Relaxed structures from a DFT study of these cases, among others:
- the reaction Ga* + F* + C2H6(g) → Ga(C2H5)* + HF(g) at a top Ga atom (originally bonded to 5 F) on GaF3(01-12) at its fivefold site
- the reaction Ga(C2H5)* + 2 F* → Ga vacancy + GaF2(C2H5)(g) at a top Ga atom (originally bonded to 5 F) on GaF3(01-12) at its fivefold site
- the reaction Ga* + 3 F* → Ga vacancy + GaF3(g) at a top Ga atom (originally bonded to 5 F) on GaF3(01-12) at its fivefold site
- the reaction Ga* + 3 F* + C2H6(g) → Ga vacancy + GaF2(C2H5)(g) + HF(g) at a top Ga atom (originally bonded to 5 F) on GaF3(01-12) at its fivefold site
- the vacancy left by removing a top Ga atom (originally bonded to 5 F) and 3 F on GaF3(01-12) at its fivefold site
- the etch reaction GaF3(s) + C2H6(g) → GaF2(C2H5)(g) + HF(g) of bulk GaF3 (R-3c)
- gaseous GaF2(C2H5)
- the reaction Ga* + F* + Zn(C2H5)2(g) → Ga(C2H5)* + ZnF(C2H5)(g) at a top Ga atom (originally bonded to 5 F) on GaF3(01-12) at its fivefold site

They can include metastable forms and reference structures, such as a clean host or a free molecule. Learned potentials proposed many of the starting structures, and made any amorphous part.

A slab (C2F143Ga48H5), relaxed in r2SCAN+rVV10 with the first 56 atoms held:
198
Lattice="14.2072 0 0 0.9766 14.1736 0 0 0 30" pbc="T T F"
F 6.819 0.623 6
F 13.922 0.623 6
F 3.511 4.167 6.001
F 10.614 4.166 6
F 7.306 7.71 6
F 14.411 7.71 6
F 3.999 11.253 6
F 11.103 11.253 6
F 2.131 0.551 7.268
F 9.235 0.551 7.268
F 4.355 1.89 7.332
F 11.459 1.89 7.331
F 5.927 4.095 7.269
F 13.031 4.095 7.268
F 1.047 5.433 7.332
F 8.151 5.433 7.331
F 2.62 7.638 7.269
F 9.723 7.638 7.268
F 4.843 8.977 7.332
F 11.947 8.977 7.331
F 6.415 11.182 7.269
F 13.519 11.181 7.269
F 1.536 12.52 7.332
F 8.639 12.52 7.331
Ga 0.254 0.226 7.605
Ga 7.357 0.226 7.605
Ga 4.05 3.77 7.606
Ga 11.153 3.77 7.605
Ga 0.742 7.313 7.606
Ga 7.846 7.313 7.605
Ga 4.538 10.857 7.606
Ga 11.642 10.857 7.605
Ga 3.792 0.278 8.02
Ga 10.896 0.278 8.02
Ga 0.484 3.821 8.02
Ga 7.588 3.821 8.02
Ga 4.28 7.365 8.02
Ga 11.384 7.365 8.02
Ga 0.973 10.908 8.02
Ga 8.076 10.908 8.02
F 7.137 2.047 8.249
F 14.241 2.047 8.249
F 2.252 3.317 8.225
F 9.355 3.317 8.225
F 3.829 5.591 8.25
F 10.933 5.591 8.249
F 6.048 6.86 8.226
F 13.151 6.86 8.225
F 7.626 9.134 8.249
F 14.729 9.134 8.25
F 2.74 10.403 8.226
F 9.844 10.403 8.225
F 4.318 12.678 8.249
F 11.421 12.678 8.249
F 6.536 13.947 8.225
F 13.639 13.947 8.225
F 4.569 3.439 9.464
F 11.669 3.444 9.464
F 1.201 7.041 9.546
F 8.376 6.992 9.457
F 5.074 10.535 9.457
F 12.169 10.54 9.469
F 1.748 14.06 9.467
F 8.857 14.08 9.466
F 3.411 0.874 9.71
F 10.527 0.876 9.712
F 7.213 4.422 9.709
F 14.321 4.4 9.716
F 3.921 7.972 9.706
F 11.046 7.984 9.711
F 7.706 11.519 9.708
F 14.757 11.546 9.679
F 6.267 7.987 10.835
F 2.954 11.517 10.793
F 5.767 0.884 10.854
F 12.878 0.864 10.88
F 1.005 2.213 10.888
F 8.116 2.244 10.879
F 2.458 4.404 10.866
F 9.561 4.427 10.857
F 4.835 5.773 10.857
F 11.912 5.789 10.865
F 1.492 9.313 10.9
F 8.609 9.345 10.858
F 10.058 11.537 10.863
F 5.299 12.872 10.876
F 12.406 12.878 10.877
F 13.385 8.001 11.005
Ga 0.475 0.448 11.218
Ga 7.571 0.472 11.217
Ga 4.266 4.013 11.216
Ga 11.369 4.017 11.215
Ga 8.061 7.563 11.206
Ga 4.754 11.093 11.205
Ga 11.856 11.101 11.219
Ga 0.972 7.544 11.415
Ga 1.2 11.089 11.372
Ga 4.028 0.473 11.475
Ga 11.123 0.476 11.485
Ga 0.715 3.999 11.488
Ga 7.818 4.024 11.479
Ga 4.531 7.552 11.471
Ga 11.619 7.566 11.482
Ga 8.313 11.109 11.476
F 2.221 0.033 11.827
F 9.317 0.053 11.832
F 3.737 2.294 11.841
F 10.832 2.299 11.838
F 6.013 3.589 11.826
F 13.106 3.567 11.815
F 7.527 5.852 11.832
F 2.756 7.077 11.811
F 9.803 7.145 11.801
F 4.224 9.392 11.822
F 11.311 9.409 11.841
F 6.501 10.696 11.829
F 13.618 10.712 11.845
F 8.015 12.938 11.839
F 0.402 5.8 11.876
F 0.948 12.899 11.853
F 0.085 0.994 13.025
F 7.187 1.103 12.989
F 3.898 4.638 12.987
F 10.986 4.638 12.983
F 7.714 8.214 12.968
F 4.361 11.748 12.979
F 11.522 11.769 12.99
F 1.845 10.76 13.1
F 4.559 0.129 13.238
F 1.236 3.544 13.222
F 8.344 3.676 13.236
F 5.126 7.208 13.198
F 12.08 7.206 13.229
F 0.802 8.103 13.217
F 8.872 10.782 13.227
F 11.658 0.142 13.251
F 1.588 5.844 14.338
F 2.431 0.905 14.426
F 9.559 1.045 14.43
F 13.358 4.541 14.409
F 3.078 8.193 14.397
F 5.398 9.573 14.393
F 6.792 11.712 14.407
F 4.818 2.438 14.49
F 11.943 2.446 14.509
F 6.256 4.551 14.466
F 8.665 5.984 14.452
F 10.068 8.138 14.458
F 12.48 9.58 14.452
F 9.143 13.094 14.499
Ga 5.005 11.332 14.647
F 13.923 11.762 14.559
Ga 0.635 0.717 14.735
Ga 7.757 0.711 14.682
Ga 4.449 4.259 14.688
Ga 11.563 4.264 14.68
Ga 8.276 7.788 14.658
Ga 12.067 11.337 14.675
Ga 1.516 11.212 14.833
F 1.964 13.018 14.925
Ga 0.971 4.23 15.046
Ga 4.265 0.677 15.087
Ga 11.334 0.705 15.094
Ga 8.071 4.237 15.09
Ga 4.783 7.8 15.05
Ga 11.88 7.772 15.088
Ga 8.567 11.313 15.088
F 13.635 7.274 15.232
Ga 1.338 7.592 15.167
F 6.64 7.313 15.32
F 6.114 0.261 15.389
F 13.197 0.277 15.426
F 7.609 2.379 15.444
F 2.832 3.771 15.405
F 9.917 3.776 15.361
F 4.314 5.947 15.43
F 8.094 9.472 15.409
F 3.308 10.906 15.363
F 10.419 10.892 15.372
F 4.817 12.977 15.439
F 11.91 13.001 15.441
F 0.535 2.368 15.477
F 11.371 5.914 15.458
F 0.925 9.753 15.62
F 3.825 1.194 16.688
F 10.959 1.202 16.719
F 0.539 4.71 16.667
F 7.723 4.803 16.697
F 11.509 8.404 16.672
F 4.664 8.467 16.662
F 8.184 11.871 16.692
C 1.765 7.466 17.072
H 2.267 6.508 17.218
H 2.496 8.248 17.27
H 14.055 6.766 17.827
H 14.213 8.521 17.821
C 0.546 7.587 17.979
H 0.864 7.563 19.024

A slab (C2F143Ga48H5), relaxed in r2SCAN+rVV10 with the first 56 atoms held:
198
Lattice="14.2072 0 0 0.9766 14.1736 0 0 0 30" pbc="T T F"
F 6.819 0.623 6
F 13.922 0.623 6
F 3.511 4.167 6.001
F 10.614 4.166 6
F 7.306 7.71 6
F 14.411 7.71 6
F 3.999 11.253 6
F 11.103 11.253 6
F 2.131 0.551 7.268
F 9.235 0.551 7.268
F 4.355 1.89 7.332
F 11.459 1.89 7.331
F 5.927 4.095 7.269
F 13.031 4.095 7.268
F 1.047 5.433 7.332
F 8.151 5.433 7.331
F 2.62 7.638 7.269
F 9.723 7.638 7.268
F 4.843 8.977 7.332
F 11.947 8.977 7.331
F 6.415 11.182 7.269
F 13.519 11.181 7.269
F 1.536 12.52 7.332
F 8.639 12.52 7.331
Ga 0.254 0.226 7.605
Ga 7.357 0.226 7.605
Ga 4.05 3.77 7.606
Ga 11.153 3.77 7.605
Ga 0.742 7.313 7.606
Ga 7.846 7.313 7.605
Ga 4.538 10.857 7.606
Ga 11.642 10.857 7.605
Ga 3.792 0.278 8.02
Ga 10.896 0.278 8.02
Ga 0.484 3.821 8.02
Ga 7.588 3.821 8.02
Ga 4.28 7.365 8.02
Ga 11.384 7.365 8.02
Ga 0.973 10.908 8.02
Ga 8.076 10.908 8.02
F 7.137 2.047 8.249
F 14.241 2.047 8.249
F 2.252 3.317 8.225
F 9.355 3.317 8.225
F 3.829 5.591 8.25
F 10.933 5.591 8.249
F 6.048 6.86 8.226
F 13.151 6.86 8.225
F 7.626 9.134 8.249
F 14.729 9.134 8.25
F 2.74 10.403 8.226
F 9.844 10.403 8.225
F 4.318 12.678 8.249
F 11.421 12.678 8.249
F 6.536 13.947 8.225
F 13.639 13.947 8.225
F 4.584 3.433 9.456
F 11.675 3.442 9.465
F 1.21 7.037 9.539
F 8.373 6.99 9.459
F 5.062 10.538 9.466
F 12.16 10.544 9.469
F 1.749 14.063 9.46
F 8.858 14.082 9.466
F 3.414 0.879 9.709
F 10.52 0.884 9.709
F 7.222 4.422 9.712
F 14.279 4.44 9.685
F 3.922 7.966 9.71
F 11.038 7.981 9.709
F 7.703 11.517 9.708
F 14.81 11.485 9.72
F 0.998 2.221 10.807
F 2.468 4.405 10.822
F 6.264 7.975 10.838
F 5.768 0.889 10.858
F 12.87 0.894 10.863
F 8.12 2.248 10.875
F 9.575 4.435 10.877
F 4.842 5.766 10.862
F 11.913 5.788 10.862
F 8.606 9.34 10.868
F 2.948 11.513 10.857
F 10.048 11.534 10.858
F 5.293 12.875 10.877
F 12.397 12.885 10.874
F 13.384 7.983 10.989
F 1.502 9.311 10.977
Ga 0.464 0.455 11.21
Ga 7.572 0.473 11.216
Ga 4.276 4.008 11.201
Ga 11.38 4.017 11.215
Ga 8.06 7.561 11.209
Ga 4.746 11.09 11.22
Ga 11.851 11.106 11.223
Ga 0.717 3.995 11.396
Ga 0.975 7.538 11.393
Ga 4.025 0.47 11.475
Ga 11.127 0.48 11.477
Ga 7.827 4.023 11.481
Ga 4.529 7.549 11.477
Ga 11.616 7.571 11.478
Ga 1.203 11.093 11.495
Ga 8.309 11.11 11.478
F 2.213 0.067 11.833
F 9.32 0.067 11.837
F 3.737 2.301 11.831
F 10.837 2.31 11.838
F 6.018 3.589 11.831
F 13.126 3.586 11.83
F 7.53 5.847 11.839
F 2.758 7.055 11.805
F 9.8 7.137 11.799
F 4.235 9.379 11.842
F 11.3 9.405 11.835
F 6.502 10.692 11.826
F 13.591 10.702 11.844
F 0.903 12.936 11.828
F 8.015 12.942 11.84
F 0.42 5.774 11.857
F 0.099 1.108 12.991
F 7.202 1.116 12.986
F 3.873 4.622 12.978
F 11.067 4.652 13.003
F 7.692 8.201 12.974
F 4.391 11.744 12.985
F 11.47 11.772 12.985
F 1.251 3.479 13.125
F 11.673 0.149 13.24
F 4.561 0.151 13.239
F 8.388 3.682 13.232
F 5.118 7.188 13.209
F 12.077 7.203 13.222
F 0.764 8.017 13.203
F 1.764 10.821 13.236
F 8.841 10.78 13.239
F 1.539 5.774 14.308
F 2.479 1.073 14.449
F 11.975 2.466 14.429
F 6.301 4.592 14.393
F 3.052 8.114 14.385
F 10.043 8.147 14.409
F 13.847 11.735 14.444
F 2.061 13.092 14.446
F 9.582 1.045 14.468
F 4.878 2.456 14.482
F 8.671 5.992 14.489
F 5.38 9.548 14.463
F 12.403 9.576 14.475
F 6.756 11.689 14.457
F 9.134 13.091 14.479
Ga 4.514 4.254 14.647
Ga 0.695 0.692 14.668
Ga 7.776 0.709 14.674
Ga 11.555 4.239 14.708
Ga 8.257 7.797 14.667
Ga 4.955 11.333 14.677
Ga 12.058 11.37 14.671
F 13.43 4.508 14.807
Ga 1.066 4.133 14.871
Ga 4.286 0.681 15.094
Ga 11.388 0.703 15.084
Ga 8.079 4.235 15.084
Ga 1.296 7.68 15.118
Ga 4.766 7.787 15.054
Ga 11.831 7.802 15.069
Ga 1.447 11.319 15.092
Ga 8.552 11.319 15.099
F 6.625 7.322 15.348
F 13.581 7.298 15.257
F 6.132 0.259 15.383
F 13.266 0.321 15.391
F 7.606 2.383 15.423
F 2.851 3.748 15.375
F 9.915 3.755 15.386
F 4.326 5.891 15.435
F 11.366 5.895 15.441
F 8.101 9.471 15.435
F 0.94 9.559 15.385
F 3.325 10.889 15.389
F 10.411 10.932 15.383
F 4.791 13.022 15.428
F 0.591 2.419 15.495
F 11.905 13.048 15.452
F 3.903 1.272 16.689
F 11.09 1.334 16.68
F 7.679 4.773 16.69
F 4.513 8.31 16.702
F 11.4 8.308 16.685
F 8.19 11.888 16.704
F 1.136 12.008 16.667
H 1.428 4.808 16.762
C 1.587 7 16.94
H 14.052 5.666 16.961
C 0.898 5.671 17.236
H 2.647 6.964 17.182
H 1.144 7.761 17.588
H 0.965 5.386 18.29

A slab (C2F143Ga48H5), relaxed in r2SCAN+rVV10 with the first 56 atoms held:
198
Lattice="14.2072 0 0 0.9766 14.1736 0 0 0 30" pbc="T T F"
F 6.819 0.623 6
F 13.922 0.623 6
F 3.511 4.167 6.001
F 10.614 4.166 6
F 7.306 7.71 6
F 14.411 7.71 6
F 3.999 11.253 6
F 11.103 11.253 6
F 2.131 0.551 7.268
F 9.235 0.551 7.268
F 4.355 1.89 7.332
F 11.459 1.89 7.331
F 5.927 4.095 7.269
F 13.031 4.095 7.268
F 1.047 5.433 7.332
F 8.151 5.433 7.331
F 2.62 7.638 7.269
F 9.723 7.638 7.268
F 4.843 8.977 7.332
F 11.947 8.977 7.331
F 6.415 11.182 7.269
F 13.519 11.181 7.269
F 1.536 12.52 7.332
F 8.639 12.52 7.331
Ga 0.254 0.226 7.605
Ga 7.357 0.226 7.605
Ga 4.05 3.77 7.606
Ga 11.153 3.77 7.605
Ga 0.742 7.313 7.606
Ga 7.846 7.313 7.605
Ga 4.538 10.857 7.606
Ga 11.642 10.857 7.605
Ga 3.792 0.278 8.02
Ga 10.896 0.278 8.02
Ga 0.484 3.821 8.02
Ga 7.588 3.821 8.02
Ga 4.28 7.365 8.02
Ga 11.384 7.365 8.02
Ga 0.973 10.908 8.02
Ga 8.076 10.908 8.02
F 7.137 2.047 8.249
F 14.241 2.047 8.249
F 2.252 3.317 8.225
F 9.355 3.317 8.225
F 3.829 5.591 8.25
F 10.933 5.591 8.249
F 6.048 6.86 8.226
F 13.151 6.86 8.225
F 7.626 9.134 8.249
F 14.729 9.134 8.25
F 2.74 10.403 8.226
F 9.844 10.403 8.225
F 4.318 12.678 8.249
F 11.421 12.678 8.249
F 6.536 13.947 8.225
F 13.639 13.947 8.225
F 4.57 3.436 9.463
F 11.674 3.442 9.462
F 1.214 7.032 9.528
F 8.377 6.99 9.455
F 5.064 10.537 9.462
F 12.166 10.54 9.465
F 1.75 14.06 9.467
F 8.857 14.08 9.466
F 3.411 0.874 9.711
F 10.528 0.874 9.713
F 7.215 4.421 9.709
F 14.324 4.405 9.716
F 3.918 7.971 9.707
F 11.04 7.989 9.706
F 7.699 11.517 9.707
F 14.791 11.522 9.701
F 4.832 5.771 10.847
F 6.268 7.985 10.826
F 2.946 11.504 10.848
F 5.769 0.884 10.856
F 12.879 0.861 10.873
F 1.01 2.219 10.877
F 8.119 2.243 10.876
F 2.461 4.406 10.869
F 9.567 4.426 10.855
F 11.914 5.788 10.856
F 1.504 9.311 10.929
F 8.609 9.343 10.856
F 10.051 11.536 10.852
F 5.291 12.871 10.874
F 12.408 12.874 10.88
F 13.387 7.992 10.978
Ga 0.475 0.45 11.216
Ga 7.574 0.471 11.219
Ga 4.272 4.01 11.214
Ga 11.373 4.015 11.212
Ga 8.059 7.562 11.204
Ga 4.755 11.089 11.214
Ga 11.848 11.099 11.215
Ga 0.973 7.539 11.369
Ga 1.196 11.083 11.434
Ga 4.028 0.473 11.474
Ga 11.126 0.472 11.485
Ga 0.719 3.998 11.487
Ga 7.823 4.022 11.477
Ga 4.533 7.547 11.47
Ga 11.615 7.565 11.47
Ga 8.311 11.108 11.474
F 2.219 0.043 11.835
F 9.32 0.053 11.833
F 3.739 2.296 11.839
F 10.839 2.298 11.835
F 6.018 3.587 11.824
F 13.113 3.575 11.82
F 7.529 5.85 11.83
F 2.748 7.075 11.801
F 9.802 7.137 11.791
F 4.231 9.382 11.828
F 11.309 9.403 11.838
F 6.502 10.695 11.833
F 13.606 10.682 11.82
F 8.014 12.937 11.836
F 0.408 5.806 11.873
F 0.952 12.905 11.869
F 0.081 1.059 13.003
F 7.201 1.103 12.991
F 3.907 4.637 12.984
F 11.006 4.639 12.981
F 7.719 8.212 12.966
F 4.369 11.747 12.98
F 11.497 11.743 12.984
F 4.562 0.135 13.236
F 11.658 0.135 13.249
F 1.231 3.566 13.234
F 8.36 3.676 13.23
F 5.161 7.184 13.179
F 12.087 7.22 13.211
F 0.765 8.117 13.189
F 1.769 10.729 13.208
F 8.855 10.776 13.227
F 1.626 5.865 14.315
F 3.108 8.143 14.308
F 13.909 11.834 14.275
F 2.461 1.053 14.402
F 6.279 4.569 14.447
F 10.081 8.148 14.421
F 5.396 9.57 14.393
F 9.575 1.019 14.471
F 4.863 2.446 14.495
F 11.954 2.435 14.479
F 13.372 4.527 14.476
F 8.68 5.985 14.458
F 12.576 9.578 14.536
F 6.786 11.696 14.468
F 9.142 13.085 14.48
Ga 7.765 0.701 14.685
Ga 0.668 0.815 14.704
Ga 11.565 4.244 14.679
Ga 4.477 4.26 14.68
Ga 8.291 7.789 14.655
Ga 4.986 11.33 14.657
Ga 12.123 11.343 14.657
F 2.059 13.146 14.763
Ga 1.473 11.401 14.907
Ga 1.299 7.593 15.01
Ga 4.793 7.794 15.024
Ga 4.272 0.689 15.081
Ga 11.37 0.69 15.1
Ga 8.082 4.232 15.086
Ga 1.001 4.255 15.066
Ga 11.872 7.753 15.081
Ga 8.595 11.305 15.093
F 13.605 7.173 15.186
F 6.65 7.322 15.317
F 3.28 10.911 15.325
F 10.459 10.889 15.327
F 6.119 0.255 15.388
F 13.251 0.294 15.399
F 7.613 2.375 15.433
F 9.921 3.749 15.356
F 2.852 3.768 15.383
F 4.325 5.939 15.427
F 11.339 5.897 15.436
F 8.124 9.465 15.421
F 4.791 12.998 15.415
F 0.534 2.428 15.529
F 11.972 12.99 15.467
F 0.761 10.756 16.344
F 4.62 8.434 16.641
F 3.83 1.198 16.685
F 11.037 1.227 16.721
F 7.729 4.793 16.694
F 0.69 4.888 16.662
F 11.466 8.349 16.667
F 8.261 11.868 16.705
C 1.66 7.976 16.888
H 2.232 8.898 16.949
H 2.352 7.165 17.137
H 13.943 8.754 17.556
H 14.135 7.014 17.776
C 14.655 7.969 17.804
H 0.78 8.138 18.831

A slab (C2F143Ga48H5), relaxed in r2SCAN+rVV10 with the first 56 atoms held:
198
Lattice="14.2072 0 0 0.9766 14.1736 0 0 0 30" pbc="T T F"
F 6.819 0.623 6
F 13.922 0.623 6
F 3.511 4.167 6.001
F 10.614 4.166 6
F 7.306 7.71 6
F 14.411 7.71 6
F 3.999 11.253 6
F 11.103 11.253 6
F 2.131 0.551 7.268
F 9.235 0.551 7.268
F 4.355 1.89 7.332
F 11.459 1.89 7.331
F 5.927 4.095 7.269
F 13.031 4.095 7.268
F 1.047 5.433 7.332
F 8.151 5.433 7.331
F 2.62 7.638 7.269
F 9.723 7.638 7.268
F 4.843 8.977 7.332
F 11.947 8.977 7.331
F 6.415 11.182 7.269
F 13.519 11.181 7.269
F 1.536 12.52 7.332
F 8.639 12.52 7.331
Ga 0.254 0.226 7.605
Ga 7.357 0.226 7.605
Ga 4.05 3.77 7.606
Ga 11.153 3.77 7.605
Ga 0.742 7.313 7.606
Ga 7.846 7.313 7.605
Ga 4.538 10.857 7.606
Ga 11.642 10.857 7.605
Ga 3.792 0.278 8.02
Ga 10.896 0.278 8.02
Ga 0.484 3.821 8.02
Ga 7.588 3.821 8.02
Ga 4.28 7.365 8.02
Ga 11.384 7.365 8.02
Ga 0.973 10.908 8.02
Ga 8.076 10.908 8.02
F 7.137 2.047 8.249
F 14.241 2.047 8.249
F 2.252 3.317 8.225
F 9.355 3.317 8.225
F 3.829 5.591 8.25
F 10.933 5.591 8.249
F 6.048 6.86 8.226
F 13.151 6.86 8.225
F 7.626 9.134 8.249
F 14.729 9.134 8.25
F 2.74 10.403 8.226
F 9.844 10.403 8.225
F 4.318 12.678 8.249
F 11.421 12.678 8.249
F 6.536 13.947 8.225
F 13.639 13.947 8.225
F 4.574 3.441 9.467
F 11.668 3.439 9.465
F 1.219 7.027 9.517
F 8.363 6.989 9.467
F 5.079 10.537 9.459
F 12.167 10.536 9.467
F 1.755 14.072 9.469
F 8.858 14.077 9.468
F 3.42 0.872 9.714
F 10.53 0.874 9.715
F 7.218 4.416 9.714
F 14.318 4.396 9.714
F 3.937 7.981 9.704
F 10.996 7.968 9.706
F 7.713 11.514 9.713
F 14.762 11.574 9.671
F 1.524 9.352 10.767
F 2.968 11.542 10.804
F 5.774 0.882 10.863
F 12.884 0.861 10.889
F 1.006 2.218 10.917
F 8.12 2.237 10.886
F 2.467 4.399 10.862
F 9.564 4.417 10.867
F 4.841 5.773 10.878
F 11.905 5.778 10.871
F 6.264 7.974 10.883
F 13.342 7.982 10.853
F 8.607 9.336 10.87
F 10.064 11.528 10.875
F 5.314 12.871 10.885
F 12.407 12.873 10.88
Ga 0.481 0.443 11.225
Ga 7.577 0.464 11.22
Ga 4.269 4.012 11.221
Ga 11.374 4.008 11.218
Ga 8.071 7.553 11.22
Ga 4.757 11.094 11.206
Ga 11.867 11.092 11.219
Ga 0.949 7.585 11.35
Ga 1.211 11.075 11.36
Ga 4.034 0.471 11.48
Ga 11.129 0.47 11.486
Ga 0.717 4.019 11.487
Ga 7.822 4.015 11.484
Ga 4.509 7.554 11.475
Ga 11.634 7.565 11.47
Ga 8.318 11.102 11.48
F 2.23 0.035 11.833
F 9.323 0.047 11.836
F 3.746 2.291 11.849
F 10.839 2.293 11.846
F 6.017 3.586 11.833
F 13.112 3.564 11.82
F 7.538 5.842 11.848
F 2.745 7.093 11.794
F 9.817 7.148 11.825
F 4.222 9.399 11.831
F 11.319 9.402 11.843
F 6.505 10.692 11.834
F 13.627 10.709 11.833
F 8.023 12.93 11.847
F 0.415 5.81 11.861
F 0.958 12.891 11.854
F 0.097 0.981 13.04
F 7.191 1.092 12.996
F 3.898 4.632 13.001
F 10.99 4.631 12.991
F 0.691 8.242 12.992
F 7.732 8.2 12.99
F 4.368 11.744 12.99
F 11.54 11.761 12.997
F 1.849 10.747 13.102
F 4.563 0.119 13.248
F 1.273 3.601 13.231
F 8.349 3.66 13.245
F 5.04 7.229 13.24
F 12.127 7.203 13.226
F 8.881 10.776 13.235
F 11.669 0.138 13.255
F 9.566 1.037 14.423
F 13.38 4.53 14.372
F 5.349 9.545 14.428
F 12.476 9.561 14.412
F 6.79 11.674 14.409
F 2.432 0.849 14.454
F 4.813 2.419 14.496
F 11.954 2.439 14.532
F 6.257 4.528 14.477
F 1.606 5.902 14.539
F 8.664 5.966 14.461
F 10.104 8.089 14.544
F 9.15 13.079 14.518
F 2.946 8.108 14.613
F 13.932 11.674 14.648
Ga 0.636 0.659 14.745
Ga 7.766 0.699 14.684
Ga 4.448 4.236 14.697
Ga 11.586 4.258 14.678
Ga 8.299 7.77 14.676
Ga 5.001 11.322 14.654
Ga 12.063 11.312 14.682
Ga 1.519 11.111 14.851
F 1.936 12.953 14.925
Ga 4.272 0.655 15.098
Ga 11.337 0.691 15.095
Ga 0.965 4.207 15.052
Ga 8.077 4.221 15.096
Ga 4.764 7.779 15.082
Ga 11.986 7.763 15.072
Ga 8.57 11.296 15.093
F 6.637 7.319 15.326
F 13.798 7.36 15.253
F 6.124 0.249 15.394
F 13.195 0.255 15.444
F 2.827 3.757 15.426
F 9.938 3.801 15.376
F 8.105 9.455 15.417
F 3.317 10.881 15.382
F 10.422 10.871 15.39
F 11.915 12.984 15.432
F 0.548 2.338 15.457
F 7.628 2.363 15.458
F 4.328 5.915 15.461
F 11.481 5.914 15.466
F 4.833 12.958 15.466
Ga 1.447 7.462 15.666
F 1.005 9.666 15.734
F 3.844 1.188 16.699
F 10.945 1.179 16.72
F 0.468 4.701 16.66
F 7.725 4.786 16.704
F 4.603 8.413 16.706
F 11.685 8.387 16.676
F 8.167 11.841 16.697
C 1.712 7.432 17.594
H 2.07 8.433 17.836
H 2.313 5.361 17.911
H 3.662 6.518 17.888
H 0.69 7.336 17.972
C 2.627 6.366 18.186
H 2.59 6.432 19.276
